Relaxed structures: P-4m2 InGaP2(100) [zincblende (110)] on P63/mmc InGaO3(11-20)

3 cells of InGaP2(100) on 1 of InGaO3(11-20), with [001] along [1-100]; the film is strained by +0.8% and +0.6% in the plane and −0.3% along its normal. The learned potential PET-MAD placed the film on the substrate, for up to three pairs of terminations. DFT then relaxed up to 6 Å on each side of the interface, with the rest of the substrate held and the rest of the film rigid, and the same atoms of each slab alone.

The strained slab of P-4m2 InGaP2(100) [zincblende (110)] alone (18 Ga, 18 In and 36 P atoms), relaxed in r2SCAN+rVV10:
72
Lattice="5.753 0 0 0 12.0271 0 0 0 35.84" pbc="T T F"
P 0.292 0.887 6.801
P 0.292 4.897 6.801
P 0.291 8.905 6.801
In 1.646 2.892 7.355
In 1.646 6.901 7.355
In 1.646 10.91 7.354
Ga 4.923 0.888 8.886
P 3.603 2.892 8.912
Ga 4.923 4.897 8.886
P 3.604 6.901 8.912
Ga 4.923 8.906 8.886
P 3.604 10.91 8.911
P 0.466 0.888 10.917
In 2.03 2.893 10.934
P 0.466 4.897 10.917
In 2.03 6.902 10.934
P 0.466 8.906 10.917
In 2.03 10.911 10.933
Ga 4.917 0.886 12.906
P 3.608 2.89 12.907
Ga 4.917 4.896 12.906
P 3.608 6.899 12.907
Ga 4.917 8.905 12.906
P 3.608 10.908 12.907
P 0.486 0.897 14.891
In 2.038 2.899 14.893
P 0.486 4.906 14.891
In 2.038 6.908 14.893
P 0.486 8.915 14.891
In 2.038 10.917 14.893
Ga 4.917 0.886 16.877
P 3.608 2.89 16.878
Ga 4.917 4.896 16.877
P 3.608 6.899 16.878
Ga 4.917 8.905 16.877
P 3.608 10.908 16.878
P 0.486 0.897 18.863
In 2.038 2.899 18.864
P 0.486 4.906 18.863
In 2.038 6.908 18.864
P 0.486 8.915 18.863
In 2.038 10.917 18.864
Ga 4.917 0.886 20.848
P 3.608 2.89 20.85
Ga 4.917 4.896 20.848
P 3.608 6.899 20.85
Ga 4.917 8.905 20.848
P 3.608 10.908 20.85
P 0.486 0.897 22.834
In 2.038 2.899 22.836
P 0.486 4.906 22.834
In 2.038 6.908 22.836
P 0.486 8.915 22.834
In 2.038 10.917 22.836
Ga 4.899 0.897 24.785
P 3.582 2.901 24.85
Ga 4.899 4.906 24.785
P 3.582 6.91 24.85
Ga 4.899 8.915 24.785
P 3.582 10.919 24.85
P 0.505 0.896 26.755
P 0.505 4.905 26.755
P 0.505 8.914 26.755
In 2.05 2.901 26.924
In 2.05 6.91 26.924
In 2.05 10.919 26.924
Ga 4.557 0.895 28.357
Ga 4.557 4.904 28.357
Ga 4.557 8.913 28.357
P 3.511 2.898 29.045
P 3.511 6.907 29.045
P 3.511 10.916 29.045

The interface (40 Ga, 40 In, 66 O and 36 P atoms), relaxed in r2SCAN+rVV10:
182
Lattice="5.753 0 0 0 12.0271 0 0 0 53.76" pbc="T T F"
O 3.847 4.84 6.545
O 1.907 10.853 6.549
O 4.141 1.071 6.593
O 1.613 7.084 6.593
O 0.245 3.335 6.652
In 0.028 5.654 6.75
O 5.511 9.346 6.65
In 5.726 11.667 6.749
Ga 4.187 2.96 6.826
Ga 1.568 8.974 6.825
In 2.872 0.064 8.169
O 0.965 1.006 8.189
In 2.881 6.08 8.168
O 4.788 7.021 8.189
O 2.98 2.9 8.294
Ga 1.085 2.981 8.281
O 2.774 8.911 8.294
Ga 4.669 8.995 8.28
O 1.109 4.961 8.454
O 4.646 10.973 8.453
O 0.05 2.939 9.915
O 3.876 4.973 9.91
O 5.703 8.95 9.914
O 1.877 10.986 9.91
In 5.741 0.053 9.96
O 3.823 1.057 9.964
Ga 3.882 3.018 9.975
In 0.012 6.068 9.96
O 1.93 7.071 9.964
Ga 1.872 9.032 9.975
In 2.877 0 11.597
O 0.959 1.052 11.597
Ga 0.959 3.007 11.597
O 2.877 3.007 11.597
O 0.959 4.962 11.597
In 2.877 6.014 11.597
O 4.794 7.065 11.597
O 2.877 9.02 11.597
Ga 4.794 9.02 11.597
O 4.794 10.976 11.597
In 0 0 13.258
O 3.835 1.052 13.258
O 0 3.007 13.258
Ga 3.835 3.007 13.258
O 3.835 4.962 13.258
In 0 6.014 13.258
O 1.918 7.065 13.258
O 0 9.02 13.258
Ga 1.918 9.02 13.258
O 1.918 10.976 13.258
In 2.877 0 14.918
O 0.959 1.052 14.918
Ga 0.959 3.007 14.918
O 2.877 3.007 14.918
O 0.959 4.962 14.918
In 2.877 6.014 14.918
O 4.794 7.065 14.918
O 2.877 9.02 14.918
Ga 4.794 9.02 14.918
O 4.794 10.976 14.918
In 0 0 16.579
O 3.835 1.052 16.579
O 0 3.007 16.579
Ga 3.835 3.007 16.579
O 3.835 4.962 16.579
In 0 6.014 16.579
O 1.918 7.065 16.579
O 0 9.02 16.579
Ga 1.918 9.02 16.579
O 1.918 10.976 16.579
In 2.877 0 18.24
O 0.959 1.052 18.24
Ga 0.959 3.007 18.24
O 2.877 3.007 18.24
O 0.959 4.962 18.24
In 2.877 6.014 18.24
O 4.794 7.065 18.24
O 2.877 9.02 18.24
Ga 4.794 9.02 18.24
O 4.794 10.976 18.24
O 5.69 3.007 19.819
Ga 1.883 9.021 19.836
O 3.838 0.987 19.936
Ga 3.803 3.007 19.882
O 3.838 5.027 19.936
In 5.733 6.058 19.914
O 1.904 7.084 19.916
O 5.724 9.021 19.916
O 1.904 10.957 19.916
In 5.733 11.983 19.914
Ga 0.869 3.007 21.442
O 2.715 3.007 21.374
O 2.891 9.02 21.44
O 0.959 0.987 21.521
O 0.96 5.027 21.521
In 2.851 6.12 21.624
Ga 4.813 9.021 21.619
In 2.851 11.923 21.625
O 4.883 7.121 21.731
O 4.883 10.921 21.731
O 5.436 3.008 22.859
O 3.554 1.081 23.144
Ga 3.512 3.008 23.121
O 3.554 4.935 23.144
Ga 2.075 9.021 23.097
In 5.525 0.608 23.202
In 5.525 5.408 23.202
O 2.493 7.34 23.6
O 0.174 9.021 23.564
O 2.493 10.703 23.599
Ga 2.131 3.008 25.156
P 0.492 9.022 25.224
P 0.766 0.998 25.396
P 0.766 5.019 25.396
Ga 1.887 7.043 25.37
Ga 1.887 11.001 25.37
In 4.786 1.022 27.221
In 4.786 4.996 27.221
P 3.247 3.009 27.277
P 3.254 7.009 27.276
In 4.7 9.023 27.255
P 3.254 11.036 27.276
P 0.604 1.01 29.219
Ga 1.926 3.009 29.232
P 0.604 5.008 29.219
Ga 1.904 7.002 29.234
P 0.615 9.023 29.169
Ga 1.904 11.043 29.234
In 4.796 1.004 31.205
P 3.245 3.011 31.203
In 4.796 5.013 31.205
P 3.245 7.02 31.203
In 4.796 9.022 31.205
P 3.245 11.029 31.203
P 0.614 0.995 33.19
Ga 1.922 3.001 33.189
P 0.614 5.004 33.19
Ga 1.922 7.01 33.189
P 0.614 9.013 33.19
Ga 1.922 11.019 33.189
In 4.796 1.004 35.176
P 3.245 3.011 35.175
In 4.796 5.013 35.176
P 3.245 7.02 35.175
In 4.796 9.022 35.176
P 3.245 11.029 35.175
P 0.614 0.995 37.162
Ga 1.922 3.001 37.16
P 0.614 5.004 37.162
Ga 1.922 7.01 37.16
P 0.614 9.013 37.162
Ga 1.922 11.019 37.16
In 4.796 1.004 39.148
P 3.245 3.011 39.146
In 4.796 5.013 39.148
P 3.245 7.02 39.146
In 4.796 9.022 39.148
P 3.245 11.029 39.146
P 0.614 0.995 41.133
Ga 1.922 3.001 41.132
P 0.614 5.004 41.133
Ga 1.922 7.01 41.132
P 0.614 9.013 41.133
Ga 1.922 11.019 41.132
In 4.785 0.999 43.094
P 3.218 3.004 43.124
In 4.785 5.008 43.094
P 3.218 7.013 43.124
In 4.785 9.017 43.094
P 3.218 11.022 43.124
P 0.598 0.997 45.125
Ga 1.912 3.002 45.147
P 0.598 5.006 45.125
Ga 1.912 7.011 45.147
P 0.598 9.015 45.125
Ga 1.912 11.02 45.147
In 4.396 0.998 46.682
In 4.396 5.007 46.682
In 4.396 9.016 46.682
P 3.047 3.002 47.242
P 3.047 7.011 47.242
P 3.047 11.02 47.242

The strained slab of P-4m2 InGaP2(100) [zincblende (110)] alone (18 Ga, 18 In and 36 P atoms), relaxed in r2SCAN+rVV10:
72
Lattice="5.753 0 0 0 12.0271 0 0 0 35.84" pbc="T T F"
P 0.515 1.002 6.788
P 0.516 5.012 6.788
P 0.516 9.02 6.787
Ga 1.547 3.007 7.495
Ga 1.548 7.016 7.493
Ga 1.547 11.025 7.495
In 4.816 1.003 8.906
In 4.817 5.012 8.906
In 4.817 9.021 8.906
P 3.268 3.007 9.08
P 3.269 7.016 9.079
P 3.268 11.025 9.08
P 0.588 1.003 10.981
Ga 1.908 3.008 11.05
P 0.588 5.012 10.981
Ga 1.908 7.017 11.049
P 0.588 9.021 10.981
Ga 1.908 11.025 11.049
In 4.801 1.003 13.003
P 3.25 3.009 13.001
In 4.801 5.012 13.003
P 3.25 7.018 13.001
In 4.801 9.021 13.003
P 3.25 11.027 13.001
P 0.619 0.993 14.988
Ga 1.927 2.999 14.987
P 0.619 5.002 14.988
Ga 1.927 7.008 14.987
P 0.619 9.011 14.988
Ga 1.927 11.017 14.987
In 4.801 1.003 16.974
P 3.25 3.009 16.973
In 4.801 5.012 16.974
P 3.25 7.018 16.973
In 4.801 9.021 16.974
P 3.25 11.027 16.973
P 0.619 0.993 18.959
Ga 1.927 2.999 18.958
P 0.619 5.002 18.959
Ga 1.927 7.008 18.958
P 0.619 9.011 18.959
Ga 1.927 11.017 18.958
In 4.801 1.003 20.945
P 3.25 3.009 20.944
In 4.801 5.012 20.945
P 3.25 7.018 20.944
In 4.801 9.021 20.945
P 3.25 11.027 20.944
P 0.619 0.993 22.931
Ga 1.927 2.999 22.93
P 0.619 5.002 22.931
Ga 1.927 7.008 22.93
P 0.619 9.011 22.931
Ga 1.927 11.017 22.93
In 4.79 0.997 24.892
P 3.223 3.002 24.922
In 4.79 5.006 24.892
P 3.223 7.011 24.922
In 4.79 9.015 24.892
P 3.223 11.02 24.922
P 0.603 0.996 26.923
Ga 1.917 3.001 26.945
P 0.603 5.005 26.923
Ga 1.917 7.01 26.945
P 0.603 9.014 26.923
Ga 1.917 11.019 26.945
In 4.401 0.996 28.48
In 4.401 5.005 28.48
In 4.401 9.014 28.48
P 3.052 3 29.04
P 3.052 7.009 29.04
P 3.052 11.018 29.04
